Relaxed crystal structures

TlNpO3 (P4/mbm), relaxed in r2SCAN:
{"group": "P4/mbm", "cell": {"a": 6.131, "c": 4.349}, "sites": [["Tl", "2a", 0, 0, 0], ["Np", "2c", 0, 0.5, 0.5], ["O", "2d", 0, 0.5, 0], ["O", "4h", 0.2307, 0.7307, 0.5]]}

EuTiO3 (I4/mcm), relaxed in HSE06:
{"group": "I4/mcm", "cell": {"a": 5.491, "c": 7.815}, "sites": [["Eu", "4b", 0, 0.5, 0.25], ["Ti", "4c", 0, 0, 0], ["O", "4a", 0, 0, 0.25], ["O", "8h", 0.2241, 0.7241, 0]]}

NaNbO3 (I4/mcm), relaxed in r2SCAN:
{"group": "I4/mcm", "cell": {"a": 5.477, "c": 7.922}, "sites": [["Na", "4b", 0, 0.5, 0.25], ["Nb", "4c", 0, 0, 0], ["O", "4a", 0, 0, 0.25], ["O", "8h", 0.1963, 0.6963, 0]]}

AgNbO3 (I4/mcm), relaxed in r2SCAN:
{"group": "I4/mcm", "cell": {"a": 5.536, "c": 7.936}, "sites": [["Ag", "4b", 0, 0.5, 0.25], ["Nb", "4c", 0, 0, 0], ["O", "4a", 0, 0, 0.25], ["O", "8h", 0.202, 0.702, 0]]}

AgTaO3 (I4/mcm), relaxed in r2SCAN:
{"group": "I4/mcm", "cell": {"a": 5.537, "c": 7.928}, "sites": [["Ag", "4b", 0, 0.5, 0.25], ["Ta", "4c", 0, 0, 0], ["O", "4a", 0, 0, 0.25], ["O", "8h", 0.2046, 0.7046, 0]]}

EuTcO3 (I4/mcm), relaxed in r2SCAN:
{"group": "I4/mcm", "cell": {"a": 5.546, "c": 7.979}, "sites": [["Eu", "4b", 0, 0.5, 0.25], ["Tc", "4c", 0, 0, 0], ["O", "4a", 0, 0, 0.25], ["O", "8h", 0.1945, 0.6945, 0]]}

AgNbO3 (I4cm), relaxed in r2SCAN:
{"group": "I4cm", "cell": {"a": 5.502, "c": 8.099}, "sites": [["Ag", "4b", 0.5, 0, 0.27], ["Nb", "4a", 0, 0, 0.0309], ["O", "4a", 0, 0, 0.2596], ["O", "8c", 0.2016, 0.7016, 0.0078]]}
